Relaxed point defects in ZnCu2In2S5 (C2221)

Each is one defect in a periodic cell, named by the atoms that it adds and removes. Nearby atoms may have rearranged, and its site needn't be the most stable one. Unless it was free, the lattice is the bulk crystal's, which may come from another functional.

One S vacancy (Cu16In16S39Zn8, charge +2), loosely relaxed in r2SCAN:
79
Lattice="-10.9991 0 0 -5.4995 0 10.9737 -2.7498 13.8332 -5.4869" pbc="T T T"
S -6.631 13.749 -5.417
In -13.759 12.425 -4.104
In -8.245 12.397 -4.076
S -4.045 8.236 -2.667
S -9.572 8.277 -2.672
S -12.359 11.035 -2.592
S -6.864 11.01 -2.561
Zn -11.375 7.279 -1.727
In -2.784 4.207 -1.374
Cu -13.726 9.631 -1.391
Cu -8.267 9.655 -1.351
Cu -5.504 12.443 -1.367
Cu -10.999 12.451 -1.388
Zn -5.469 6.959 -1.316
S -15.095 11.05 -0.185
S -9.618 11.066 -0.162
S -12.472 8.252 -0.02
S -6.96 8.268 -0.049
S -6.829 2.752 0.12
S -1.406 2.785 0.112
S -4.213 5.599 0.083
Cu -8.221 1.377 1.327
Cu -5.494 4.177 1.339
Cu -2.735 1.41 1.402
Zn -13.793 6.908 1.39
In -10.977 9.693 1.36
In -5.45 9.703 1.365
In -13.736 12.439 1.358
In -8.237 12.45 1.376
Cu -11.336 3.85 1.741
Zn -7.91 7.258 1.744
S -9.587 2.777 2.571
S -4.143 2.794 2.583
S -7.023 0.008 2.734
S -12.311 5.614 2.665
S -6.771 5.554 2.69
S -9.793 13.831 2.743
S -1.526 0.002 2.756
S -15.059 8.245 2.818
S -9.608 8.237 2.848
S -12.372 11.039 2.895
S -6.87 11.034 2.898
In -10.982 1.377 4.121
In -5.493 1.383 4.131
In -13.768 4.185 4.103
In -8.275 4.192 4.139
Zn -5.477 6.917 4.132
Cu -13.739 9.637 4.096
Cu -8.231 9.619 4.098
Cu -16.49 12.44 4.1
Cu -10.96 12.394 4.105
Zn -11.039 6.894 4.165
S -9.596 11.007 5.332
S -15.095 11.053 5.299
S -6.948 8.22 5.41
S -12.462 8.257 5.417
S -9.444 0.005 5.489
S -3.939 0.012 5.504
S -17.708 13.815 5.487
S -12.374 2.808 5.632
S -6.898 2.787 5.634
S -15.191 5.6 5.556
S -9.75 5.564 5.577
Cu -5.557 4.241 6.765
Zn -8.307 6.918 6.817
Zn -13.801 6.961 6.824
In -16.503 9.701 6.793
Cu -13.738 1.442 6.917
Cu -8.266 1.406 6.872
In -10.995 9.644 6.861
Cu -11.076 4.201 6.953
S -15.253 2.816 8.016
S -9.654 2.784 8.099
S -6.844 5.584 8.111
S -12.507 0.01 8.242
S -12.316 5.729 8.167
In -13.256 3.681 9.034
In -5.5 1.353 9.621
In -10.875 1.254 9.661

One S vacancy (Cu16In16S39Zn8, charge -2), relaxed in r2SCAN:
79
Lattice="-10.9991 0 0 -5.4995 0 10.9737 -2.7498 13.8332 -5.4869" pbc="T T T"
In -13.27 12.727 -4.316
In -8.25 12.438 -4.122
S -4.282 13.774 -2.774
S -9.556 8.216 -2.67
S -4.085 8.233 -2.673
S -9.82 13.805 -2.729
S -6.908 11.02 -2.588
S -12.402 10.939 -2.48
In -8.327 4.183 -1.459
Zn -11.015 6.914 -1.368
Zn -5.497 6.898 -1.373
Cu -8.272 9.625 -1.362
Cu -5.508 12.437 -1.399
In -2.66 4.09 -1.328
Cu -13.801 9.584 -1.323
Cu -11.055 12.391 -1.349
S -6.956 8.224 -0.073
S -15.153 11.037 -0.148
S -9.623 11.03 -0.127
S -3.977 0.006 0.004
S -4.185 5.566 0.05
S -12.46 8.211 -0.035
S -6.745 13.817 -0.005
S -1.285 2.685 0.085
S -6.898 2.832 0.114
S -9.714 5.593 0.069
Cu -11.083 4.181 1.302
Cu -2.678 1.407 1.378
Cu -5.503 4.205 1.363
Zn -13.774 6.886 1.378
Zn -8.278 6.914 1.363
In -11.019 9.648 1.383
In -5.531 9.651 1.368
In -13.749 12.443 1.358
In -8.341 12.511 1.422
Cu -8.049 1.637 1.629
S -9.689 2.822 2.589
S -4.137 2.788 2.573
S -12.317 5.581 2.671
S -6.819 5.599 2.662
S -15.068 8.246 2.805
S -9.571 8.227 2.821
S -6.953 11.005 2.892
S -12.388 11.053 2.913
Cu -16.345 12.223 3.86
In -11.073 1.327 4.075
In -5.512 1.401 4.12
In -13.77 4.178 4.12
In -8.285 4.198 4.107
Zn -11.041 6.924 4.113
Zn -5.529 6.943 4.105
Cu -13.766 9.641 4.12
Cu -10.945 12.449 4.11
Cu -8.338 9.644 4.184
S -6.971 8.24 5.423
S -12.461 8.253 5.425
S -15.165 11.022 5.363
S -9.593 11.107 5.389
S -9.468 0.026 5.496
S -15.211 5.637 5.521
S -12.369 2.796 5.624
S -6.908 2.813 5.627
S -9.727 5.606 5.554
Cu -13.809 1.441 6.835
Cu -5.56 4.274 6.802
In -10.952 9.71 6.823
Cu -8.223 1.397 6.916
Cu -11.017 4.201 6.855
Zn -13.749 6.917 6.853
Zn -8.278 6.922 6.866
In -16.57 9.647 6.938
S -15.161 2.912 7.946
S -9.643 2.812 8.08
S -12.566 0.024 8.208
S -12.302 5.608 8.155
S -6.838 5.616 8.163
S -6.996 0.075 8.31
In -11.001 1.394 9.602
In -15.853 1.047 9.795

One S vacancy (Cu16In16S39Zn8, charge +1, atomic moments summing to 0.7 μB), relaxed in r2SCAN:
79
Lattice="-10.9991 0 0 -5.4995 0 10.9737 -2.7498 13.8332 -5.4869" pbc="T T T"
S -6.652 13.753 -5.438
In -13.76 12.431 -4.115
In -8.244 12.406 -4.078
S -9.573 8.285 -2.678
S -4.029 8.253 -2.665
S -9.773 13.824 -2.74
S -4.281 13.826 -2.737
S -12.357 11.047 -2.595
S -6.867 11.002 -2.567
Zn -11.371 7.283 -1.734
In -2.774 4.205 -1.367
Cu -13.705 9.638 -1.387
Cu -5.501 12.428 -1.379
Cu -10.999 12.451 -1.375
Zn -5.477 6.958 -1.343
Cu -8.269 9.654 -1.348
S -15.088 11.046 -0.19
S -9.616 11.063 -0.157
S -12.461 8.251 -0.016
S -6.951 8.28 -0.044
S -6.696 13.827 -0.004
S -1.419 2.777 0.132
S -4.209 5.615 0.08
S -6.815 2.766 0.238
Cu -8.23 1.366 1.332
Cu -2.76 1.395 1.399
Cu -5.47 4.198 1.368
Zn -13.793 6.909 1.388
In -10.972 9.691 1.366
In -5.447 9.711 1.365
In -13.739 12.441 1.365
In -8.24 12.461 1.38
Cu -11.351 3.851 1.75
Zn -7.889 7.272 1.752
S -9.605 2.77 2.57
S -4.125 2.799 2.603
S -12.311 5.623 2.671
S -6.763 5.569 2.705
S -15.257 13.827 2.747
S -9.807 13.81 2.746
S -15.058 8.25 2.816
S -9.603 8.234 2.848
S -12.371 11.034 2.89
S -6.873 11.037 2.895
In -10.998 1.38 4.122
In -5.498 1.39 4.125
In -13.753 4.179 4.124
In -8.29 4.192 4.123
Zn -5.465 6.92 4.143
Cu -13.747 9.649 4.09
Cu -8.229 9.622 4.097
Cu -16.496 12.448 4.095
Cu -10.971 12.387 4.112
Zn -11.038 6.896 4.169
S -9.6 11.002 5.333
S -15.101 11.06 5.299
S -6.945 8.226 5.411
S -12.465 8.269 5.4
S -9.454 0.004 5.487
S -17.724 13.821 5.479
S -12.374 2.796 5.641
S -6.911 2.793 5.615
S -15.185 5.607 5.565
S -9.752 5.565 5.578
Cu -5.574 4.252 6.761
Zn -8.313 6.924 6.814
Zn -13.771 6.956 6.834
In -16.503 9.705 6.797
Cu -13.786 1.422 6.91
Cu -8.254 1.401 6.868
In -10.995 9.632 6.859
Cu -11.07 4.211 6.977
S -15.331 2.804 8.004
S -9.616 2.784 8.103
S -6.851 5.598 8.107
S -12.322 5.774 8.18
In -13.077 3.471 8.864
In -5.513 1.373 9.601
In -10.926 1.32 9.695

One S vacancy (Cu16In16S39Zn8, charge -1, atomic moments summing to 0.7 μB), relaxed in r2SCAN:
79
Lattice="-10.9991 0 0 -5.4995 0 10.9737 -2.7498 13.8332 -5.4869" pbc="T T T"
In -13.447 12.724 -4.403
In -8.24 12.442 -4.119
S -4.258 13.783 -2.778
S -9.565 8.234 -2.673
S -4.068 8.233 -2.674
S -9.812 13.808 -2.728
S -6.897 11.026 -2.589
S -12.428 11.055 -2.606
In -8.326 4.183 -1.43
Zn -11.012 6.921 -1.366
Zn -5.502 6.901 -1.378
Cu -13.761 9.648 -1.391
Cu -8.267 9.63 -1.368
Cu -11.064 12.396 -1.353
Cu -5.497 12.435 -1.404
In -2.692 4.126 -1.346
S -15.139 11.036 -0.157
S -12.464 8.244 -0.071
S -6.96 8.226 -0.08
S -9.636 11.035 -0.149
S -3.968 0.004 0.002
S -6.734 13.819 -0.018
S -1.335 2.735 0.126
S -6.88 2.833 0.114
S -9.715 5.599 0.075
S -4.19 5.58 0.054
Cu -11.058 4.198 1.327
Cu -2.702 1.394 1.386
Cu -5.495 4.211 1.37
Zn -13.763 6.907 1.361
Zn -8.262 6.909 1.367
In -11.014 9.642 1.376
In -5.511 9.63 1.355
In -13.751 12.431 1.362
In -8.317 12.49 1.389
Cu -7.989 1.691 1.684
S -9.675 2.829 2.608
S -4.134 2.793 2.582
S -12.313 5.598 2.668
S -6.805 5.599 2.672
S -15.058 8.237 2.812
S -9.564 8.228 2.812
S -12.386 11.045 2.905
S -6.937 11 2.875
Cu -16.263 12.152 3.8
In -11.059 1.346 4.098
In -5.508 1.408 4.121
In -13.763 4.193 4.113
In -8.265 4.211 4.129
Zn -11.026 6.924 4.115
Zn -5.505 6.923 4.124
Cu -13.754 9.633 4.115
Cu -10.962 12.449 4.11
Cu -8.308 9.629 4.161
S -12.455 8.246 5.427
S -6.962 8.234 5.416
S -15.137 11.014 5.365
S -9.611 11.072 5.355
S -9.472 0.021 5.504
S -12.388 2.795 5.633
S -6.892 2.807 5.641
S -15.212 5.595 5.561
S -9.724 5.605 5.566
Cu -13.819 1.439 6.839
In -10.963 9.687 6.84
Cu -8.226 1.405 6.898
Cu -11.023 4.199 6.858
Cu -5.516 4.205 6.874
Zn -13.757 6.918 6.857
Zn -8.261 6.918 6.866
In -16.566 9.65 6.914
S -15.186 2.785 8.084
S -9.643 2.809 8.078
S -12.56 0.024 8.211
S -12.317 5.597 8.16
S -6.818 5.605 8.166
S -7.004 0.051 8.283
In -10.993 1.39 9.603
In -16.142 1.078 9.891

One Zn vacancy (Cu16In16S40Zn7, charge -2), relaxed in r2SCAN:
79
Lattice="-10.9991 0 0 -5.4995 0 10.9737 -2.7498 13.8332 -5.4869" pbc="T T T"
S -6.725 13.824 -5.484
In -13.749 12.386 -4.114
In -8.247 12.399 -4.113
S -9.543 8.24 -2.664
S -4.025 8.19 -2.664
S -9.775 13.826 -2.749
S -4.268 13.825 -2.747
S -12.361 11.007 -2.596
S -6.861 11.024 -2.598
In -8.252 4.218 -1.367
In -2.688 4.292 -1.438
Zn -11.015 6.86 -1.408
Zn -5.474 6.978 -1.397
Cu -13.791 9.605 -1.399
Cu -8.245 9.637 -1.371
Cu -11.009 12.428 -1.382
Cu -5.501 12.434 -1.376
S -12.447 8.236 -0.084
S -15.122 11.043 -0.149
S -9.633 11.033 -0.149
S -6.968 8.234 -0.05
S -1.396 2.803 0.145
S -9.691 5.601 0.099
S -4.221 5.583 0.061
S -6.88 2.79 0.152
Zn -13.765 6.906 1.331
Cu -8.256 1.393 1.369
Cu -2.748 1.394 1.371
Cu -11.001 4.189 1.372
Cu -5.502 4.194 1.372
Zn -8.237 6.906 1.413
In -10.997 9.597 1.373
In -5.498 9.627 1.372
In -13.745 12.429 1.374
In -8.253 12.429 1.369
S -9.602 2.805 2.597
S -4.121 2.792 2.593
S -12.31 5.604 2.646
S -6.781 5.585 2.684
S -15.03 8.234 2.797
S -9.549 8.237 2.832
S -12.367 11.031 2.893
S -6.878 11.042 2.891
In -10.992 1.414 4.103
In -5.527 1.423 4.118
In -13.746 4.218 4.112
Zn -5.527 6.98 4.144
Cu -13.753 9.637 4.119
Cu -8.205 9.61 4.146
Cu -16.496 12.433 4.115
Cu -10.99 12.427 4.123
In -8.312 4.291 4.183
Zn -10.982 6.861 4.155
S -15.135 11.029 5.343
S -9.636 11.009 5.341
S -12.456 8.239 5.412
S -6.977 8.188 5.412
S -9.467 0.006 5.486
S -3.984 0.004 5.476
S -17.732 13.823 5.488
S -12.389 2.784 5.632
S -6.873 2.829 5.639
S -15.194 5.598 5.555
S -9.715 5.635 5.589
Cu -10.995 4.223 6.812
In -16.556 9.536 6.802
Cu -13.753 1.388 6.858
Cu -8.25 1.43 6.855
Cu -5.501 4.235 6.906
Zn -13.747 6.918 6.863
In -10.937 9.537 6.916
S -15.111 2.789 8.085
S -9.624 2.829 8.078
S -6.785 5.641 8.126
S -12.515 0.005 8.238
S -7.034 0.006 8.228
S -12.301 5.594 8.163
In -10.974 1.425 9.597
In -5.507 1.413 9.612

One In vacancy (Cu16In15S40Zn8, charge -3), loosely relaxed in r2SCAN:
79
Lattice="-10.9991 0 0 -5.4995 0 10.9737 -2.7498 13.8332 -5.4869" pbc="T T T"
S -12.271 13.711 -5.373
In -8.248 12.412 -4.116
S -4.237 13.724 -2.86
S -9.578 8.252 -2.694
S -4.056 8.252 -2.674
S -9.777 13.83 -2.745
S -6.872 11.013 -2.594
S -12.477 11.137 -2.646
In -8.264 4.162 -1.39
In -2.723 4.167 -1.366
Zn -10.987 6.931 -1.38
Zn -5.488 6.927 -1.401
Cu -8.263 9.633 -1.38
Cu -13.685 9.681 -1.424
Cu -11.057 12.386 -1.426
Cu -5.463 12.481 -1.437
S -15.13 11.026 -0.177
S -12.446 8.234 -0.07
S -6.943 8.227 -0.076
S -9.618 11.052 -0.149
S -3.972 0.001 0.001
S -6.717 13.81 0.008
S -6.87 2.804 0.148
S -9.698 5.588 0.068
S -4.19 5.598 0.062
S -1.382 2.776 0.155
Cu -8.28 1.339 1.286
In -13.74 12.438 1.325
Cu -10.999 4.175 1.372
Cu -5.502 4.211 1.367
Zn -13.737 6.914 1.373
Zn -8.253 6.916 1.37
In -10.995 9.656 1.37
In -5.496 9.665 1.368
In -8.26 12.438 1.418
Cu -2.717 1.361 1.454
S -9.616 2.776 2.586
S -4.135 2.814 2.595
S -12.294 5.59 2.68
S -6.807 5.597 2.68
S -15.287 13.807 2.733
S -15.049 8.226 2.814
S -9.546 8.234 2.812
S -12.378 11.05 2.886
S -6.867 11.023 2.912
In -11.089 1.251 3.974
In -5.489 1.363 4.107
In -13.733 4.166 4.134
In -8.275 4.164 4.105
Zn -11 6.933 4.129
Zn -5.502 6.925 4.141
Cu -13.731 9.632 4.12
Cu -8.31 9.685 4.165
Cu -10.945 12.391 4.171
Cu -16.54 12.475 4.176
S -15.123 11.014 5.334
S -6.935 8.249 5.415
S -12.416 8.252 5.435
S -9.514 11.143 5.383
S -9.464 0.023 5.468
S -12.344 2.766 5.616
S -6.861 2.803 5.63
S -15.181 5.596 5.568
S -9.689 5.6 5.565
Cu -11.009 4.194 6.844
In -10.869 9.781 6.77
Cu -13.752 1.4 6.858
Cu -8.25 1.406 6.855
Cu -5.49 4.196 6.87
Zn -13.744 6.965 6.86
Zn -8.244 6.962 6.859
In -16.621 9.779 6.944
S -15.159 2.767 8.103
S -9.637 2.803 8.085
S -7.038 0.024 8.245
S -12.313 5.593 8.152
S -6.804 5.604 8.155
In -11.014 1.361 9.604
In -5.411 1.247 9.742

One In vacancy (Cu16In15S40Zn8, charge -2, atomic moments summing to 0.9 μB), loosely relaxed in r2SCAN:
79
Lattice="-10.9991 0 0 -5.4995 0 10.9737 -2.7498 13.8332 -5.4869" pbc="T T T"
S -12.273 13.711 -5.37
In -8.246 12.405 -4.118
S -4.233 13.717 -2.862
S -9.582 8.262 -2.695
S -4.05 8.251 -2.674
S -9.778 13.825 -2.748
S -6.865 11.016 -2.594
S -12.476 11.134 -2.625
In -8.263 4.175 -1.391
In -2.725 4.173 -1.367
Zn -10.986 6.929 -1.381
Zn -5.491 6.926 -1.399
Cu -8.256 9.629 -1.383
Cu -13.677 9.67 -1.422
Cu -11.051 12.385 -1.41
Cu -5.445 12.472 -1.436
S -15.121 11.027 -0.165
S -9.62 11.047 -0.16
S -12.446 8.239 -0.068
S -6.945 8.231 -0.076
S -6.711 13.81 -0.003
S -6.871 2.803 0.147
S -9.7 5.592 0.07
S -4.194 5.599 0.062
S -1.382 2.776 0.156
Cu -8.279 1.339 1.291
In -13.742 12.443 1.341
Cu -2.722 1.349 1.45
Cu -11.003 4.175 1.371
Cu -5.501 4.207 1.368
Zn -13.744 6.913 1.374
Zn -8.248 6.913 1.37
In -10.994 9.654 1.37
In -5.498 9.658 1.37
In -8.258 12.447 1.403
S -9.619 2.775 2.582
S -4.13 2.809 2.593
S -12.295 5.595 2.678
S -6.804 5.597 2.68
S -15.29 13.807 2.743
S -15.049 8.231 2.816
S -9.546 8.238 2.81
S -12.375 11.044 2.899
S -6.876 11.028 2.904
In -11.098 1.266 3.974
In -5.49 1.374 4.108
In -13.734 4.175 4.134
In -8.275 4.17 4.105
Zn -11.002 6.931 4.13
Zn -5.501 6.924 4.139
Cu -13.738 9.628 4.125
Cu -8.32 9.674 4.166
Cu -10.946 12.387 4.151
Cu -16.556 12.47 4.179
S -15.13 11.017 5.334
S -6.943 8.25 5.412
S -12.411 8.263 5.438
S -9.514 11.143 5.368
S -9.472 0.023 5.468
S -12.217 13.828 5.487
S -12.348 2.765 5.616
S -6.863 2.802 5.632
S -15.181 5.6 5.569
S -9.692 5.6 5.565
Cu -11.014 4.193 6.844
In -10.868 9.771 6.778
Cu -13.753 1.393 6.859
Cu -8.253 1.402 6.855
Cu -5.487 4.194 6.87
Zn -8.243 6.947 6.859
Zn -13.745 6.969 6.859
In -16.621 9.767 6.934
S -15.152 2.768 8.101
S -9.637 2.803 8.081
S -12.312 5.6 8.149
S -7.03 0.026 8.245
S -6.799 5.6 8.155
In -11.011 1.372 9.604
In -5.402 1.266 9.741

One interstitial S atom (Cu16In16S41Zn8, charge -2), loosely relaxed in r2SCAN:
81
Lattice="-10.9991 0 0 -5.4995 0 10.9737 -2.7498 13.8332 -5.4869" pbc="T T T"
S -12.259 13.767 -5.428
In -7.841 12.289 -4.209
In -2.91 12.373 -4.046
S -9.608 13.746 -2.845
S -9.67 8.307 -2.745
S -3.961 8.117 -2.587
S -6.917 10.833 -2.336
S -12.298 11.217 -2.33
In -2.705 4.159 -1.375
In -8.32 4.276 -1.398
Zn -10.989 6.971 -1.411
Cu -13.681 9.647 -1.367
Cu -5.563 12.405 -1.366
Zn -5.459 6.856 -1.344
Cu -8.369 9.488 -1.276
Cu -10.799 12.545 -1.3
S -4.167 0.419 -0.154
S -15.115 11.023 -0.169
S -12.423 8.227 -0.051
S -9.591 11.022 -0.061
S -6.924 8.16 -0.043
S -7.002 2.851 0.117
S -4.16 5.527 0.092
S -9.734 5.643 0.071
S -1.324 2.8 0.168
Cu -5.505 4.114 1.301
Zn -13.681 6.861 1.348
In -13.755 12.448 1.328
Cu -8.203 1.306 1.389
Cu -2.768 1.447 1.362
Cu -10.936 4.179 1.381
Zn -8.236 6.889 1.382
In -5.434 9.578 1.352
In -11.01 9.655 1.409
In -8.184 12.396 1.422
S -9.572 2.762 2.591
S -4.119 2.825 2.609
S -6.778 5.51 2.589
S -12.238 5.568 2.679
S -15.335 13.806 2.709
S -1.589 0.075 2.817
S -14.949 8.178 2.786
S -9.537 8.21 2.802
S -6.768 10.982 2.886
S -12.436 11.05 2.878
Cu -7.916 9.275 3.932
Cu -11.27 12.776 3.871
Zn -5.274 6.658 3.977
In -10.954 1.375 4.127
In -5.499 1.35 4.071
In -13.653 4.128 4.11
In -8.227 4.203 4.106
Zn -10.995 6.939 4.136
Cu -13.754 9.621 4.174
Cu -16.453 12.411 4.194
S -6.667 7.822 5.292
S -15.097 11.018 5.408
S -9.407 0.046 5.533
S -3.973 0.009 5.503
S -9.68 5.61 5.535
S -12.376 8.263 5.455
S -6.827 2.814 5.604
S -15.052 5.498 5.578
S -12.311 2.777 5.672
S -8.304 10.196 5.924
S -10.912 11.804 5.862
Cu -13.753 1.421 6.844
Cu -5.454 4.191 6.845
Cu -11.036 4.3 6.828
Zn -8.161 6.882 6.82
In -16.834 9.767 6.793
Cu -8.221 1.49 6.858
Zn -13.774 7.027 6.86
In -10.825 9.638 6.943
S -9.622 2.908 8
S -15.121 2.784 8.089
S -6.983 0.057 8.182
S -12.329 5.647 8.154
S -6.747 5.552 8.168
In -11.19 1.603 9.421
In -5.455 1.359 9.648

One interstitial S atom (Cu16In16S41Zn8, charge -1, atomic moments summing to 0.8 μB), loosely relaxed in r2SCAN:
81
Lattice="-10.9991 0 0 -5.4995 0 10.9737 -2.7498 13.8332 -5.4869" pbc="T T T"
S -12.246 13.768 -5.451
In -7.964 12.345 -4.156
In -13.853 12.383 -4.073
S -9.659 13.77 -2.807
S -9.603 8.266 -2.706
S -4.001 8.135 -2.572
S -6.907 10.897 -2.405
S -12.297 11.14 -2.421
In -8.303 4.248 -1.395
In -2.709 4.168 -1.366
Zn -10.985 6.939 -1.398
Cu -13.688 9.632 -1.372
Cu -5.54 12.425 -1.373
Zn -5.472 6.85 -1.332
Cu -8.319 9.539 -1.293
Cu -10.863 12.505 -1.322
S -15.108 11.027 -0.188
S -4.144 0.332 -0.08
S -12.417 8.224 -0.057
S -6.928 8.177 -0.052
S -9.597 11.026 -0.082
S -6.97 2.841 0.137
S -4.166 5.531 0.102
S -9.723 5.615 0.071
S -1.335 2.792 0.169
Cu -5.502 4.134 1.337
In -5.427 9.584 1.332
In -13.759 12.45 1.32
Cu -8.217 1.322 1.38
Cu -2.746 1.438 1.398
Cu -10.949 4.175 1.385
Zn -13.685 6.863 1.35
Zn -8.235 6.877 1.362
In -11 9.647 1.4
In -8.197 12.402 1.408
S -9.572 2.773 2.593
S -4.118 2.814 2.617
S -6.771 5.544 2.621
S -12.247 5.568 2.681
S -15.322 13.812 2.707
S -1.54 0.069 2.825
S -14.958 8.194 2.785
S -9.534 8.191 2.787
S -12.432 11.049 2.866
S -6.761 10.996 2.868
Cu -7.912 9.305 3.901
Cu -11.286 12.774 3.872
Zn -5.3 6.728 4.006
In -10.957 1.406 4.141
In -5.498 1.362 4.094
In -13.671 4.141 4.119
In -8.226 4.207 4.11
Zn -10.988 6.921 4.134
Cu -13.745 9.626 4.154
Cu -16.448 12.415 4.172
S -6.693 7.933 5.353
S -12.391 8.255 5.438
S -15.085 11.025 5.385
S -9.417 0.029 5.511
S -3.97 0.002 5.5
S -6.835 2.818 5.611
S -15.089 5.52 5.575
S -9.672 5.612 5.552
S -12.323 2.792 5.681
S -8.511 10.147 5.842
S -10.737 11.851 5.81
Cu -13.756 1.417 6.842
Cu -8.232 1.477 6.839
Cu -11.004 4.271 6.85
In -16.671 9.709 6.842
Cu -5.463 4.192 6.854
Zn -8.201 6.903 6.863
Zn -13.748 6.977 6.859
In -10.882 9.623 6.918
S -9.616 2.866 8.033
S -15.124 2.781 8.089
S -6.99 0.059 8.171
S -12.312 5.621 8.161
S -6.763 5.562 8.163
In -11.163 1.554 9.462
In -5.47 1.366 9.639

One interstitial Zn atom (Cu16In16S40Zn9, charge +2), relaxed in r2SCAN:
81
Lattice="-10.9991 0 0 -5.4995 0 10.9737 -2.7498 13.8332 -5.4869" pbc="T T T"
In -8.243 12.519 -4.121
In -13.735 12.72 -4.12
S -4.102 8.226 -2.766
S -12.349 11.036 -2.728
S -9.48 8.184 -2.638
S -6.926 11.1 -2.542
In -8.247 4.197 -1.369
In -2.76 4.165 -1.366
Zn -11.001 6.909 -1.353
Cu -13.749 9.635 -1.446
Cu -8.247 9.64 -1.361
Zn -5.58 6.844 -1.284
Cu -10.916 12.51 -1.313
Cu -5.489 12.451 -1.332
S -15.105 11.024 -0.179
S -9.633 11.026 -0.169
S -12.455 8.255 -0.11
S -6.954 8.254 -0.065
S -3.934 0.034 0.002
S -12.225 13.829 -0.012
S -6.849 2.814 0.141
S -9.693 5.607 0.079
S -4.184 5.605 0.07
S -1.357 2.805 0.155
Cu -8.243 1.445 1.343
Cu -2.741 1.444 1.382
Cu -10.996 4.216 1.363
Cu -5.491 4.216 1.361
Zn -13.729 6.926 1.35
Zn -8.254 6.923 1.377
In -10.991 9.625 1.36
In -5.492 9.648 1.362
In -13.738 12.425 1.366
In -8.248 12.426 1.36
S -9.633 2.804 2.568
S -4.137 2.816 2.585
S -7.054 0.033 2.724
S -12.292 5.61 2.652
S -6.803 5.6 2.657
S -9.76 13.829 2.738
S -1.566 0.058 2.801
S -15.033 8.253 2.794
S -9.531 8.254 2.834
S -12.351 11.023 2.894
S -6.876 11.026 2.901
Zn -5.408 6.842 4.008
Cu -11.077 12.514 4.036
In -5.495 1.407 4.119
In -13.739 4.199 4.095
In -8.232 4.163 4.091
Zn -10.982 6.911 4.084
Cu -13.737 9.638 4.089
Cu -8.23 9.635 4.15
Cu -16.49 12.452 4.064
In -10.988 1.458 4.152
S -15.057 11.101 5.27
S -12.506 8.184 5.369
S -3.969 0.006 5.496
S -15.219 5.586 5.546
S -9.712 5.565 5.52
S -6.889 8.232 5.498
S -9.628 11.037 5.461
S -6.879 2.788 5.642
S -12.383 2.829 5.654
Cu -13.744 1.413 6.847
Cu -5.511 4.192 6.839
In -16.205 9.634 6.83
Zn -8.244 9.661 6.846
Cu -8.244 1.381 6.85
Cu -10.978 4.191 6.86
Zn -8.244 6.719 6.851
Zn -13.745 6.842 6.851
In -11.276 9.633 6.872
S -15.104 2.83 8.045
S -9.609 2.788 8.057
S -12.519 0.005 8.202
S -12.269 5.585 8.152
S -6.777 5.566 8.182
In -5.498 1.456 9.549
In -10.995 1.406 9.58
S -14.919 0.06 10.898

One interstitial In atom (Cu16In17S40Zn8, charge +3), loosely relaxed in r2SCAN:
81
Lattice="-10.9991 0 0 -5.4995 0 10.9737 -2.7498 13.8332 -5.4869" pbc="T T T"
S -12.221 13.817 -5.467
In -13.794 12.442 -4.11
In -8.181 12.388 -4.13
S -4.055 8.239 -2.666
S -4.349 13.812 -2.719
S -9.545 8.242 -2.645
S -12.423 10.982 -2.627
S -6.866 11.024 -2.573
Cu -11.071 12.327 -1.484
In -8.254 4.227 -1.369
In -2.738 4.234 -1.357
Zn -11.004 6.915 -1.379
Zn -5.524 6.922 -1.408
Cu -8.241 9.633 -1.377
Cu -13.802 9.641 -1.346
Cu -5.608 12.472 -1.305
S -15.188 11.046 -0.151
S -12.47 8.244 -0.1
S -6.97 8.229 -0.079
S -9.576 11.027 -0.074
S -4.197 5.648 0.041
S -12.369 13.822 -0.003
S -6.93 13.829 0.009
S -1.348 2.801 0.121
S -9.708 5.609 0.07
S -6.878 2.811 0.156
Cu -2.692 1.38 1.314
Cu -10.987 4.2 1.343
Cu -5.516 4.273 1.299
In -5.409 9.483 1.343
Cu -8.272 1.424 1.35
Zn -13.718 6.9 1.363
Zn -8.257 6.908 1.369
In -11.067 9.562 1.412
In -13.846 12.35 1.448
In -8.032 12.086 1.685
S -3.914 3.017 2.394
S -9.634 2.799 2.577
S -12.215 5.637 2.641
S -6.968 0.091 2.724
S -6.796 5.596 2.663
S -9.525 8.255 2.821
S -9.724 13.734 2.755
S -14.987 8.179 2.851
S -12.39 11.022 2.919
S -6.644 10.826 3.1
In -5.274 1.729 3.807
In -11.098 1.466 4.04
In -13.661 4.349 4.144
In -8.317 4.265 4.078
Zn -5.503 6.91 4.119
Zn -10.975 6.952 4.13
Cu -13.744 9.618 4.144
Cu -11.028 12.412 4.137
Cu -8.254 9.583 4.187
Cu -16.424 12.464 4.187
S -9.628 11.031 5.328
S -12.453 8.225 5.428
S -6.95 8.188 5.446
S -15.091 11.025 5.372
In -6.932 0.001 5.493
S -12.439 2.781 5.632
S -6.825 2.802 5.564
S -15.218 5.6 5.577
S -9.725 5.595 5.581
Cu -13.854 1.369 6.799
Cu -11.059 4.197 6.821
In -16.482 9.588 6.848
Cu -8.386 1.481 6.945
Cu -5.495 4.201 6.875
Zn -13.758 6.921 6.879
Zn -8.265 6.901 6.887
In -10.997 9.61 6.857
S -15.121 2.806 8.066
S -9.681 2.856 8.111
S -12.308 5.589 8.143
S -6.795 5.587 8.146
S -12.597 0.016 8.203
In -11.049 1.39 9.595
In -5.44 1.437 9.617
S -9.477 0.02 10.954
